Relaxed point defects in Cd2Si2As3P (C2)

Each is one defect in a periodic cell, named by the atoms that it adds and removes. Nearby atoms may have rearranged, and its site needn't be the most stable one. Unless it was free, the lattice is the bulk crystal's, which may come from another functional.

One interstitial P atom (As18Cd12P7Si12, charge +3), relaxed in r2SCAN+rVV10:
49
Lattice="-3.367 8.7905 -5.1441 3.367 8.7905 5.1441 5.4591 0 -10.2853" pbc="T T T"
As 3.124 7.287 -11.794
As 3.221 13.155 -11.813
Cd 1.227 8.797 -10.873
As 5.398 3.974 -10.277
Cd 3.63 5.825 -9.708
Cd 3.629 11.742 -9.668
As 1.7 10.236 -8.761
Si 5.912 8.655 -8.407
Si 5.932 14.675 -8.428
Si 5.966 2.819 -8.314
P 4.043 13.57 -7.906
P 4.095 7.489 -7.773
P 4.173 1.687 -7.595
Si 2.349 8.716 -7.112
Si 2.23 14.565 -7.04
Si 2.453 2.918 -6.902
As 0.526 7.307 -6.588
As 6.652 10.036 -6.629
As 0.491 13.088 -6.554
Cd 5.082 12.047 -6.339
Cd 4.639 5.89 -5.879
Cd -1.512 8.844 -5.921
As 2.73 15.834 -5.139
As 2.798 4.178 -5.014
As 2.483 9.8 -4.913
Cd 0.83 5.833 -4.449
Cd 6.946 8.802 -4.279
Cd 0.797 11.833 -4.31
P 4.482 10.702 -4.005
As -1.097 10.159 -3.679
As 4.95 7.201 -3.621
As 4.931 13.095 -3.583
Si 3.261 2.851 -3.137
Si 3.134 14.644 -3.148
Si 3.045 8.396 -3.04
P 1.379 1.714 -2.668
P 1.355 13.488 -2.491
P 1.214 7.362 -2.437
Si -0.461 2.812 -1.99
Si -0.482 14.646 -1.958
Si -0.522 8.691 -1.934
As 3.753 10.347 -1.751
Cd 1.757 11.764 -0.667
Cd 1.793 5.693 -0.616
As -0.014 15.929 -0.051
As -0.004 9.943 -0.021
Cd 4.251 8.784 0.696
As 2.262 7.258 1.411
As 2.214 13.126 1.493

One interstitial P atom (As18Cd12P7Si12, charge -1), relaxed in r2SCAN+rVV10:
49
Lattice="-3.367 8.7905 -5.1441 3.367 8.7905 5.1441 5.4591 0 -10.2853" pbc="T T T"
As 3.273 7.305 -11.902
As 3.145 13.109 -11.754
Cd 1.174 8.972 -11.251
Cd 3.564 11.46 -9.769
Cd 3.489 5.947 -9.654
As 1.529 10.06 -8.845
Si 5.984 2.936 -8.405
Si 6.03 14.499 -8.42
Si 5.897 8.679 -8.265
P 4.234 13.197 -8.05
P 4.099 1.848 -7.886
P 4.026 7.566 -7.743
Si 2.569 14.54 -7.402
Si 2.258 2.916 -7.131
Si 2.229 8.696 -7.059
As 0.695 13.212 -6.67
As 6.563 10.273 -6.629
As 0.504 7.248 -6.423
Cd 4.515 5.852 -5.959
Cd 4.549 11.838 -5.885
Cd -1.481 8.812 -5.789
P 3.717 15.458 -5.787
As 2.781 4.064 -5.144
As 2.776 9.98 -5.145
As 1.828 15.484 -4.561
Cd 7.031 8.823 -4.507
Cd 0.997 11.836 -4.409
Cd 1.057 5.847 -4.307
As 5.061 7.254 -3.844
As -0.952 4.321 -3.68
As -1.015 10.272 -3.666
As 4.874 13.218 -3.631
Si 3.305 2.9 -3.166
Si 3.327 8.698 -3.229
Si 3.024 14.521 -2.857
P 1.535 7.571 -2.531
P 1.455 1.859 -2.387
P 1.321 13.205 -2.248
Si -0.347 8.677 -2.03
Si -0.436 2.941 -1.879
Si -0.476 14.505 -1.871
As 4.006 10.1 -1.469
Cd 2.046 5.909 -0.647
Cd 1.958 11.47 -0.517
As 0.032 4.261 0.004
As 0.037 9.805 -0.003
As 0.044 15.811 -0.001
Cd 4.308 9.046 0.948
As 2.269 7.299 1.599

One interstitial P atom (As18Cd12P7Si12, charge -3), loosely relaxed in r2SCAN+rVV10:
49
Lattice="-3.367 8.7905 -5.1441 3.367 8.7905 5.1441 5.4591 0 -10.2853" pbc="T T T"
As 3.594 6.904 -11.664
As 3.099 13.087 -11.693
Cd 1.536 8.239 -10.64
As 5.459 15.828 -10.27
Cd 3.671 11.717 -9.541
Cd 3.187 5.924 -9.154
P 3.937 3.523 -9.128
As 1.676 10.176 -8.791
Si 6.02 14.535 -8.361
Si 5.922 8.819 -8.268
Si 5.708 2.681 -8.145
P 4.161 13.457 -7.718
P 4.068 7.691 -7.605
Si 2.623 2.704 -7.304
P 4.317 1.171 -7.2
Si 2.262 14.559 -7.191
Si 2.221 8.813 -6.998
As 0.37 7.378 -6.608
As 6.595 10.306 -6.541
Cd 4.505 5.858 -5.816
Cd -1.572 8.916 -5.814
Cd 4.654 11.958 -5.686
As 2.737 3.975 -5.256
As 2.562 15.873 -5.252
As 2.723 10.113 -5.132
Cd 0.915 5.791 -4.568
Cd 0.742 11.83 -4.543
Cd 7.094 8.89 -4.305
As 5.02 7.334 -3.724
As -1.17 10.229 -3.586
As 4.479 13.211 -3.381
Si 3.19 2.812 -3.267
Si 3.226 8.793 -3.252
Si 2.89 14.786 -3.222
P 1.374 1.554 -2.763
P 1.376 7.637 -2.75
P 1.156 13.512 -2.614
Si -0.305 2.841 -2.014
Si -0.452 8.699 -1.957
Si -0.638 14.564 -1.891
As 3.714 4.438 -1.608
As 3.913 10.295 -1.625
Cd 1.885 11.775 -0.889
Cd 1.555 6.139 -0.768
As 0.812 3.787 -0.247
As 0.074 9.973 -0.022
Cd 4.072 8.806 0.481
As 2.296 13.044 1.377
As 2.155 7.292 1.536

One interstitial P atom (As18Cd12P7Si12, charge +2, atomic moments summing to 0.5 μB), loosely relaxed in r2SCAN+rVV10:
49
Lattice="-3.367 8.7905 -5.1441 3.367 8.7905 5.1441 5.4591 0 -10.2853" pbc="T T T"
As 3.188 7.218 -11.772
Cd 1.212 8.767 -10.991
As 5.451 4.049 -10.296
As 5.447 9.901 -10.286
Cd 3.574 5.803 -9.584
Cd 3.591 11.661 -9.634
As 1.556 10.193 -8.823
Si 5.844 2.905 -8.268
Si 5.861 8.668 -8.341
Si 5.957 14.496 -8.298
P 3.973 7.556 -7.768
P 4.074 13.397 -7.793
P 4.096 1.656 -7.702
Si 2.247 2.792 -7.131
Si 2.159 8.727 -7.102
Si 2.279 14.571 -7.133
P -1.685 7.656 -6.726
As 6.466 4.387 -6.574
As 0.529 6.972 -6.627
As 6.58 10.119 -6.639
Cd 4.55 11.627 -5.986
Cd 4.547 6.01 -5.866
Cd -1.387 9.929 -5.704
As 2.77 4.152 -5.279
As 2.695 9.916 -5.161
As 2.755 15.767 -5.17
Cd 7.104 8.793 -4.46
Cd 0.952 11.765 -4.548
Cd 0.898 5.728 -4.296
As 4.993 12.972 -3.775
As 5.065 7.306 -3.677
Si 3.226 2.973 -3.327
As -1.021 10.413 -3.31
Si 3.21 14.402 -3.312
Si 3.232 8.709 -3.196
P 1.324 1.89 -2.847
P 1.385 7.54 -2.608
P 1.348 13.342 -2.614
Si -0.525 2.853 -1.986
Si -0.518 14.476 -2.031
Si -0.448 8.616 -1.911
As 3.811 4.38 -1.551
As 3.847 10.14 -1.442
Cd 1.821 11.641 -0.774
Cd 1.794 5.851 -0.727
As 0.077 15.693 -0.045
Cd 4.23 8.657 0.739
As 2.21 13.05 1.426
As 2.169 7.212 1.457

One interstitial As atom (As19Cd12P6Si12, charge +1), loosely relaxed in r2SCAN+rVV10:
49
Lattice="-3.367 8.7905 -5.1441 3.367 8.7905 5.1441 5.4591 0 -10.2853" pbc="T T T"
As 3.158 7.224 -11.774
Cd 1.188 8.776 -10.996
As 5.433 4.095 -10.284
As 5.439 9.898 -10.288
Cd 3.559 11.656 -9.659
Cd 3.542 5.803 -9.585
As 1.536 10.177 -8.809
Si 5.895 8.658 -8.356
Si 5.828 2.93 -8.27
Si 5.906 14.507 -8.303
P 4.011 7.557 -7.785
P 4.042 13.382 -7.795
P 4.085 1.663 -7.714
Si 2.23 2.798 -7.157
Si 2.181 8.681 -7.117
Si 2.267 14.574 -7.132
As 0.699 6.841 -6.659
As -1.557 7.667 -6.715
As 6.596 10.119 -6.657
As 6.442 4.418 -6.576
Cd 4.533 11.573 -6.038
Cd 4.531 6.024 -5.855
Cd -1.31 9.92 -5.656
As 2.768 4.153 -5.29
As 2.673 9.891 -5.174
As 2.745 15.76 -5.166
Cd 0.967 11.775 -4.566
Cd 7.101 8.793 -4.473
Cd 0.883 5.696 -4.247
As 4.982 12.912 -3.85
As 5.048 7.322 -3.666
Si 3.204 2.973 -3.332
As -1.018 10.488 -3.266
Si 3.233 14.367 -3.324
Si 3.208 8.712 -3.19
P 1.316 1.941 -2.78
P 1.355 7.55 -2.602
P 1.371 13.318 -2.62
Si -0.532 2.895 -1.971
Si -0.496 14.462 -2.011
Si -0.489 8.64 -1.93
As 3.804 4.387 -1.566
As 3.845 10.139 -1.433
Cd 1.816 11.638 -0.764
Cd 1.805 5.865 -0.718
As 0.052 15.683 -0.037
Cd 4.265 8.719 0.782
As 2.161 13.06 1.441
As 2.219 7.215 1.465

One interstitial As atom (As19Cd12P6Si12, charge +3), relaxed in r2SCAN+rVV10:
49
Lattice="-3.367 8.7905 -5.1441 3.367 8.7905 5.1441 5.4591 0 -10.2853" pbc="T T T"
As 3.107 7.299 -11.784
As 3.204 13.149 -11.787
Cd 1.187 8.805 -10.882
As 5.409 4.008 -10.261
Cd 3.64 5.861 -9.689
Cd 3.632 11.71 -9.655
As 1.675 10.236 -8.766
Si 5.893 8.67 -8.378
Si 5.939 14.673 -8.418
Si 5.949 2.829 -8.305
P 4.028 13.59 -7.944
P 4.088 7.496 -7.75
P 4.138 1.689 -7.621
Si 2.311 8.693 -7.132
Si 2.218 14.582 -7.051
Si 2.389 2.904 -6.924
As 0.515 7.273 -6.606
As 6.629 10.061 -6.584
As 0.473 13.109 -6.57
Cd 5.12 12.2 -6.295
Cd 4.609 5.873 -5.865
Cd -1.465 8.871 -5.913
As 2.712 15.824 -5.135
As 2.766 4.156 -5.026
As 2.465 9.782 -4.973
Cd 0.822 5.836 -4.437
Cd 7.069 8.694 -4.291
Cd 0.811 11.819 -4.349
As 4.67 10.555 -4.131
As -1.101 10.173 -3.658
As 4.928 7.225 -3.631
As 4.962 13.128 -3.579
Si 3.119 14.62 -3.171
Si 3.231 2.852 -3.135
Si 3.013 8.439 -3.068
P 1.359 1.705 -2.649
P 1.344 13.458 -2.513
P 1.208 7.375 -2.431
Si -0.461 2.832 -1.959
Si -0.489 14.619 -1.962
Si -0.53 8.694 -1.922
As 3.755 10.271 -1.643
Cd 1.783 11.764 -0.675
Cd 1.81 5.742 -0.584
As 0.077 15.889 -0.078
As 0.01 9.942 -0.01
Cd 4.244 8.815 0.645
As 2.27 7.296 1.46
As 2.211 13.119 1.505

One interstitial As atom (As19Cd12P6Si12, charge -1), relaxed in r2SCAN+rVV10:
49
Lattice="-3.367 8.7905 -5.1441 3.367 8.7905 5.1441 5.4591 0 -10.2853" pbc="T T T"
As 3.282 7.158 -11.731
As 3.144 13.105 -11.542
Cd 1.241 8.528 -10.766
As 5.419 9.91 -10.256
As 5.419 15.839 -10.257
As 4.421 3.748 -9.647
Cd 3.692 11.699 -9.429
Cd 3.611 6.127 -9.316
As 1.686 10.173 -8.787
As 1.55 4.375 -8.637
Si 5.943 8.761 -8.271
Si 5.972 14.553 -8.349
Si 5.659 2.794 -7.971
P 4.181 13.426 -7.658
P 4.099 7.713 -7.492
P 3.968 1.463 -7.351
Si 2.309 14.535 -7.142
Si 2.175 2.774 -6.98
Si 2.211 8.797 -6.986
As 0.384 7.342 -6.588
As 6.691 10.283 -6.638
Cd 4.532 5.877 -5.751
Cd -1.63 8.902 -5.847
Cd 4.701 11.805 -5.75
As 2.697 4.079 -5.109
As 2.705 10.126 -5.114
As 2.695 15.651 -5.11
Cd 0.857 5.872 -4.474
Cd 0.704 11.786 -4.464
Cd 7.007 8.905 -4.382
As 5.002 7.338 -3.631
As -1.304 10.281 -3.591
Si 3.211 2.773 -3.238
Si 3.178 8.798 -3.239
Si 3.082 14.536 -3.077
P 1.418 1.462 -2.875
P 1.289 7.714 -2.736
P 1.209 13.426 -2.568
Si -0.269 2.795 -2.255
Si -0.556 8.76 -1.957
Si -0.585 14.552 -1.882
As 3.848 4.365 -1.575
As 3.698 10.175 -1.437
Cd 1.803 6.126 -0.921
Cd 1.688 11.697 -0.794
As 0.974 3.756 -0.589
Cd 4.145 8.526 0.54
As 2.242 13.105 1.315
As 2.102 7.156 1.5

One interstitial As atom (As19Cd12P6Si12, charge -3), loosely relaxed in r2SCAN+rVV10:
49
Lattice="-3.367 8.7905 -5.1441 3.367 8.7905 5.1441 5.4591 0 -10.2853" pbc="T T T"
As 3.042 7.406 -11.973
As 3.366 13.219 -11.925
Cd 0.304 9.138 -10.934
Cd 3.466 11.625 -9.891
Cd 3.605 6.054 -9.79
As 1.664 4.451 -8.798
As 1.533 10.161 -8.815
Si 6.048 2.922 -8.399
Si 5.72 8.922 -8.375
Si 6.005 14.498 -8.445
P 4.197 13.187 -8.02
P 4.206 1.778 -7.856
P 3.973 7.657 -7.793
Si 2.529 14.514 -7.325
Si 2.386 2.92 -7.182
Si 2.173 8.697 -7.061
As 6.558 10.307 -6.606
As 0.6 13.246 -6.615
As 0.469 7.229 -6.481
Cd 4.7 5.907 -6.095
Cd 4.593 11.859 -5.852
Cd -1.524 8.786 -5.809
As 3.745 15.444 -5.637
As 2.889 4.128 -5.194
As 2.813 9.977 -5.16
Cd 7.152 8.748 -4.545
Cd 1.082 11.85 -4.364
Cd 1.08 5.864 -4.346
As 1.489 15.304 -4.194
As 5.126 7.201 -3.86
As -0.935 4.323 -3.658
As -0.967 10.277 -3.737
Si 3.396 8.667 -3.262
Si 3.277 2.958 -3.158
Si 3.101 14.348 -2.857
P 1.55 7.619 -2.566
P 1.431 1.848 -2.451
Si -0.043 14.437 -2.195
Si -0.398 8.662 -2.08
P 1.634 12.87 -2.068
Si -0.425 2.956 -1.862
As 4.32 9.919 -1.444
Cd 2.012 6.069 -0.571
Cd 2.245 11.184 -0.333
As -0.072 9.979 -0.138
As 0.09 15.674 -0.136
As 0.07 4.249 0.01
Cd 3.884 8.925 1.124
As 1.877 7.351 1.725

One interstitial As atom (As19Cd12P6Si12, charge +2, atomic moments summing to 0.5 μB), loosely relaxed in r2SCAN+rVV10:
49
Lattice="-3.367 8.7905 -5.1441 3.367 8.7905 5.1441 5.4591 0 -10.2853" pbc="T T T"
As 3.134 7.298 -11.758
Cd 1.212 8.838 -10.898
As 5.347 4.014 -10.262
Cd 3.608 11.708 -9.704
Cd 3.512 5.812 -9.644
As 1.692 10.232 -8.744
Si 5.935 8.588 -8.429
Si 5.945 14.704 -8.408
Si 5.904 2.841 -8.297
P 3.995 13.664 -8.017
P 4.093 7.491 -7.738
P 4.094 1.712 -7.617
Si 2.325 8.703 -7.095
Si 2.206 14.616 -7.024
Si 2.26 2.826 -6.925
Cd 5.089 11.911 -6.804
As 6.789 9.935 -6.691
As 6.523 4.381 -6.64
As 0.538 7.263 -6.568
As 0.473 13.123 -6.568
Cd 4.559 5.888 -5.807
Cd -1.421 8.867 -5.849
As 2.757 15.828 -5.096
As 2.754 4.116 -5.048
As 2.465 9.849 -4.951
As 4.673 10.811 -4.501
Cd 0.871 5.83 -4.382
Cd 7.014 8.735 -4.261
Cd 0.78 11.856 -4.336
As 4.923 7.269 -3.601
As -1.119 10.203 -3.617
As 4.889 13.095 -3.52
Si 3.256 2.862 -3.141
Si 3.103 14.622 -3.13
Si 3.088 8.606 -3.016
P 1.43 1.704 -2.575
P 1.267 7.456 -2.455
P 1.337 13.451 -2.463
Si -0.41 2.825 -1.974
Si -0.508 8.702 -1.912
Si -0.5 14.601 -1.924
As 3.792 10.173 -1.383
Cd 1.751 5.723 -0.66
Cd 1.836 11.726 -0.656
As 0.067 15.928 -0.065
As 0.005 9.938 0.006
Cd 4.269 8.769 0.773
As 2.295 7.192 1.426
As 2.213 13.127 1.512

One interstitial Si atom (As18Cd12P6Si13, charge +4), relaxed in r2SCAN+rVV10:
49
Lattice="-3.367 8.7905 -5.1441 3.367 8.7905 5.1441 5.4591 0 -10.2853" pbc="T T T"
As 3.205 7.299 -11.837
As 3.212 13.139 -11.726
Cd 1.196 8.698 -10.957
As 5.395 3.993 -10.279
Si 3.379 2.82 -9.731
Cd 3.697 6.112 -9.62
Cd 3.672 11.707 -9.58
As 1.643 10.219 -8.871
As 1.783 4.415 -8.702
Si 6.075 2.84 -8.258
Si 5.86 8.665 -8.343
Si 5.967 14.497 -8.305
P 4.059 1.799 -7.785
P 4.094 13.403 -7.712
P 4.095 7.56 -7.618
Si 2.223 8.7 -7.166
Si 2.218 14.518 -7.1
Si 2.216 2.883 -6.931
As 0.513 7.174 -6.697
As 6.769 10.093 -6.547
Cd 4.377 11.645 -5.975
Cd -1.455 8.751 -5.877
Cd 4.567 5.828 -5.822
As 2.674 9.897 -5.172
As 2.673 15.791 -5.203
As 2.722 4.131 -5.06
Cd 0.879 11.699 -4.477
Cd 0.851 5.885 -4.438
Cd 7.111 8.471 -4.377
As 4.989 7.221 -3.659
As -1.073 10.152 -3.676
Si 3.111 14.582 -3.277
Si 3.212 2.829 -3.195
Si 3.227 8.7 -3.222
P 1.444 1.604 -2.619
P 1.367 7.576 -2.618
P 1.367 13.353 -2.624
Si -0.328 2.799 -2.071
Si -0.429 8.727 -1.938
Si -0.427 14.517 -1.938
As 3.767 4.311 -1.465
As 3.808 10.196 -1.511
Cd 1.98 6.074 -0.698
Cd 1.846 11.728 -0.723
As 0.035 9.948 0.02
As 0.177 15.692 -0.002
Cd 4.228 8.782 0.643
As 2.291 13.084 1.465
As 2.266 7.295 1.58

One interstitial Si atom (As18Cd12P6Si13, charge +2), loosely relaxed in r2SCAN+rVV10:
49
Lattice="-3.367 8.7905 -5.1441 3.367 8.7905 5.1441 5.4591 0 -10.2853" pbc="T T T"
As 3.169 7.302 -11.755
As 3.167 13.133 -11.753
Cd 1.175 8.819 -10.991
Cd 3.643 5.861 -9.624
Cd 3.641 11.681 -9.633
As 1.625 10.228 -8.822
Si 5.926 2.865 -8.335
Si 5.912 8.678 -8.289
Si 5.984 14.558 -8.293
P 4.047 13.513 -7.867
P 4.047 1.717 -7.754
P 4.08 7.535 -7.732
Si 2.258 8.693 -7.153
Si 2.268 14.645 -7.105
Si 2.249 2.939 -7.018
As 0.505 7.239 -6.628
As 6.519 10.217 -6.528
Cd 4.342 11.905 -5.998
Cd -1.366 8.894 -5.861
Cd 4.591 5.919 -5.837
As 2.605 9.948 -5.179
As 2.75 4.164 -5.091
As 2.729 15.829 -5.139
Cd 7.422 8.47 -4.611
Cd 0.799 11.769 -4.513
Cd 0.846 5.864 -4.405
Si 5.397 10.169 -4.081
As 5.023 7.387 -3.678
As 4.994 13.145 -3.675
As -1.115 10.208 -3.612
Si 3.201 2.882 -3.182
Si 3.118 8.753 -3.188
Si 3.165 14.577 -3.202
P 1.369 1.71 -2.572
P 1.368 13.358 -2.632
P 1.339 7.552 -2.544
Si -0.449 14.497 -1.99
Si -0.436 2.852 -1.872
Si -0.468 8.719 -1.907
As 3.829 4.421 -1.527
As 3.806 10.241 -1.467
Cd 1.816 11.788 -0.678
Cd 1.868 5.934 -0.645
As 0.374 15.621 -0.098
As 0.054 4.118 0.022
As 0.057 9.946 0.045
Cd 4.27 8.814 0.704
As 2.297 7.302 1.551
As 2.267 13.079 1.553

One interstitial Si atom (As18Cd12P6Si13, charge +3, atomic moments summing to 0.5 μB), relaxed in r2SCAN+rVV10:
49
Lattice="-3.367 8.7905 -5.1441 3.367 8.7905 5.1441 5.4591 0 -10.2853" pbc="T T T"
As 3.218 7.264 -11.805
As 3.217 13.143 -11.708
Cd 1.227 8.697 -10.95
Si 3.471 2.853 -9.707
Cd 3.637 5.988 -9.592
Cd 3.674 11.686 -9.578
As 1.644 10.205 -8.858
Si 5.893 8.634 -8.362
Si 5.953 14.526 -8.323
Si 6.093 2.836 -8.243
P 4.108 1.768 -7.742
P 4.087 7.543 -7.662
P 4.089 13.419 -7.738
Si 2.233 8.698 -7.147
Si 2.234 14.528 -7.102
Si 2.21 2.863 -6.984
As 0.472 7.252 -6.643
As 6.648 10.152 -6.607
As 0.436 13.084 -6.622
Cd 4.383 11.671 -5.972
Cd 4.561 5.843 -5.831
Cd -1.494 8.806 -5.849
As 2.691 9.899 -5.167
As 2.695 15.792 -5.187
As 2.721 4.115 -5.101
Cd 0.863 5.874 -4.452
Cd 0.913 11.713 -4.455
Cd 7.061 8.559 -4.423
As 4.988 7.23 -3.659
As -1.041 10.158 -3.648
As 5.012 13.119 -3.634
Si 3.208 2.826 -3.212
Si 3.218 8.697 -3.215
Si 3.131 14.633 -3.211
P 1.416 1.624 -2.621
P 1.375 7.553 -2.61
P 1.377 13.386 -2.605
Si -0.376 2.8 -2.065
Si -0.424 8.697 -1.929
Si -0.43 14.528 -1.934
As 3.812 10.176 -1.492
Cd 1.988 6.01 -0.715
Cd 1.852 11.729 -0.724
As 0.064 4.017 -0.004
As 0.047 9.931 0.014
As 0.129 15.743 -0.005
Cd 4.231 8.762 0.662
As 2.274 7.25 1.544
As 2.281 13.103 1.461

One interstitial Si atom (As18Cd12P6Si13, charge +1, atomic moments summing to 0.5 μB), loosely relaxed in r2SCAN+rVV10:
49
Lattice="-3.367 8.7905 -5.1441 3.367 8.7905 5.1441 5.4591 0 -10.2853" pbc="T T T"
As 3.132 7.292 -11.768
Cd 1.161 8.771 -10.919
As 5.429 4.099 -10.294
As 5.431 9.971 -10.32
Cd 3.602 5.894 -9.598
Cd 3.635 11.762 -9.59
As 1.619 4.385 -8.78
As 1.639 10.256 -8.821
Si 5.93 8.705 -8.415
Si 5.839 2.863 -8.34
Si 5.924 14.521 -8.271
P 4.106 7.586 -7.74
P 4.095 13.387 -7.666
P 3.991 1.784 -7.534
Si 2.259 8.722 -7.148
Si 2.299 14.581 -7.041
Si 2.204 3.042 -6.937
As 6.579 10.27 -6.767
As 0.48 7.277 -6.66
As 6.504 4.351 -6.625
Cd -1.394 8.915 -5.913
Cd 4.638 6.021 -5.804
Cd 4.487 11.655 -5.748
As 2.567 9.922 -5.157
Cd 7.586 8.529 -5.064
As 2.693 15.818 -5.102
As 2.749 4.299 -5.041
Cd 0.762 11.707 -4.522
Cd 0.831 5.979 -4.411
Si 5.744 9.797 -3.825
As -1.082 4.368 -3.652
As -1.219 10.202 -3.651
As 5.077 7.403 -3.563
Si 3.224 2.925 -3.203
Si 3.12 8.77 -3.156
Si 3.155 14.561 -3.187
P 1.359 13.312 -2.667
P 1.399 1.753 -2.622
P 1.305 7.598 -2.524
Si -0.41 2.895 -1.99
Si -0.539 8.729 -1.953
Si -0.458 14.458 -2.043
As 3.819 4.407 -1.501
As 3.806 10.279 -1.447
Cd 1.807 5.891 -0.692
Cd 1.79 11.773 -0.675
As 0.43 15.504 -0.134
Cd 4.239 8.832 0.694
As 2.29 7.264 1.483

P in place of one Cd atom (As18Cd11P7Si12, charge +3), relaxed in r2SCAN+rVV10:
48
Lattice="-3.367 8.7905 -5.1441 3.367 8.7905 5.1441 5.4591 0 -10.2853" pbc="T T T"
As 3.224 13.148 -11.764
As 3.066 7.352 -11.676
P 1.224 8.779 -10.965
As 5.407 4.008 -10.196
Cd 3.695 11.74 -9.637
Cd 3.629 5.84 -9.522
As 1.645 10.145 -8.961
Si 5.814 14.596 -8.354
Si 5.984 8.707 -8.336
Si 5.986 2.786 -8.246
P 4.15 7.548 -7.736
P 4.049 13.399 -7.713
P 4.128 1.497 -7.553
Si 2.249 14.605 -7.188
Si 2.299 8.643 -7.144
Si 2.22 2.756 -7.034
As 0.533 13.057 -6.651
As 0.489 7.273 -6.644
As 6.565 10.181 -6.599
Cd 4.567 5.846 -5.877
Cd -1.509 8.797 -5.861
Cd 4.542 11.676 -5.875
As 2.689 4.109 -5.187
As 2.671 9.945 -5.196
As 2.796 15.933 -5.196
Cd 0.857 5.887 -4.45
Cd 6.956 8.746 -4.447
Cd 0.899 11.731 -4.411
As 4.918 7.283 -3.713
As -1.075 10.177 -3.666
As 5.064 13.027 -3.691
As -1.14 4.438 -3.547
Si 3.143 2.862 -3.275
Si 3.099 8.693 -3.219
Si 3.336 14.559 -3.186
P 1.427 13.5 -2.654
P 1.357 1.719 -2.554
P 1.287 7.509 -2.532
Si -0.433 14.589 -1.973
Si -0.493 2.847 -1.913
Si -0.468 8.788 -1.894
As 3.736 10.189 -1.504
Cd 1.841 5.766 -0.697
Cd 1.88 11.872 -0.686
As 0.09 10.003 0.031
As 0.006 15.832 -0.02
Cd 4.204 8.875 0.71
As 2.301 7.242 1.443

P in place of one Cd atom (As18Cd11P7Si12, charge +1), loosely relaxed in r2SCAN+rVV10:
48
Lattice="-3.367 8.7905 -5.1441 3.367 8.7905 5.1441 5.4591 0 -10.2853" pbc="T T T"
As 3.202 13.181 -11.768
As 2.992 7.466 -11.685
P 1.067 8.914 -11.161
As 5.425 4.175 -10.328
As 5.453 15.849 -10.286
Cd 3.501 5.879 -9.563
Cd 3.648 11.73 -9.646
As 1.631 10.108 -9.02
Si 6.007 2.98 -8.392
Si 5.98 8.665 -8.323
Si 5.807 14.631 -8.317
P 4.272 1.737 -7.651
P 4.138 7.502 -7.71
P 4.041 13.39 -7.733
Si 2.257 8.607 -7.187
Si 2.303 2.78 -7.055
Si 2.254 14.559 -7.044
As 0.451 7.209 -6.654
As 0.473 13.062 -6.675
As 6.589 10.176 -6.605
Cd -1.509 8.799 -5.88
Cd 4.564 11.682 -5.887
Cd 4.576 5.878 -5.776
As 2.698 4.108 -5.159
As 2.686 9.928 -5.233
As 2.93 15.664 -5.051
Cd 0.912 11.743 -4.456
Cd 0.858 5.897 -4.429
Cd 6.987 8.829 -4.369
As -1.104 10.248 -3.712
As -1.153 4.443 -3.568
As 4.983 7.291 -3.604
As 5.006 12.999 -3.647
Si 3.166 2.809 -3.278
Si 3.145 8.733 -3.214
Si 3.18 14.394 -3.116
P 1.343 1.685 -2.617
P 1.28 7.599 -2.566
P 1.338 13.309 -2.481
Si -0.473 2.865 -1.951
Si -0.525 8.833 -1.93
Si -0.44 14.568 -1.936
As 3.856 10.142 -1.441
Cd 1.864 5.876 -0.757
Cd 1.907 11.715 -0.584
As 0.04 9.962 0.055
Cd 4.418 8.658 0.685
As 2.34 7.238 1.459

P in place of one Cd atom (As18Cd11P7Si12, charge +2, atomic moments summing to 0.5 μB), relaxed in r2SCAN+rVV10:
48
Lattice="-3.367 8.7905 -5.1441 3.367 8.7905 5.1441 5.4591 0 -10.2853" pbc="T T T"
As 3.215 13.163 -11.76
As 3.042 7.417 -11.674
P 1.163 8.852 -11.062
As 5.42 4.092 -10.263
Cd 3.692 11.745 -9.634
Cd 3.571 5.863 -9.543
As 1.655 10.136 -8.995
Si 5.998 2.885 -8.318
Si 5.981 8.681 -8.326
Si 5.818 14.621 -8.328
P 4.142 7.526 -7.719
P 4.053 13.401 -7.713
P 4.203 1.631 -7.614
Si 2.277 8.63 -7.17
Si 2.264 2.777 -7.054
Si 2.241 14.572 -7.124
As 0.469 7.243 -6.66
As 0.498 13.049 -6.668
As 6.581 10.175 -6.603
Cd -1.508 8.797 -5.869
Cd 4.552 11.667 -5.885
Cd 4.571 5.859 -5.826
As 2.691 4.107 -5.174
As 2.676 9.932 -5.214
As 2.766 15.761 -5.106
Cd 0.858 5.901 -4.445
Cd 6.977 8.787 -4.409
Cd 0.905 11.736 -4.433
As 4.958 7.286 -3.662
As -1.089 10.211 -3.687
As 5.036 13.017 -3.683
As -1.141 4.445 -3.556
Si 3.158 2.827 -3.283
Si 3.13 8.712 -3.217
Si 3.257 14.471 -3.155
P 1.35 1.702 -2.581
P 1.382 13.398 -2.559
P 1.291 7.556 -2.549
Si -0.484 2.859 -1.933
Si -0.487 8.812 -1.91
Si -0.437 14.578 -1.949
As 3.803 10.172 -1.48
Cd 1.85 5.813 -0.733
Cd 1.898 11.794 -0.628
As 0.073 9.981 0.046
As 0.003 15.841 -0.007
Cd 4.273 8.787 0.704
As 2.309 7.229 1.45
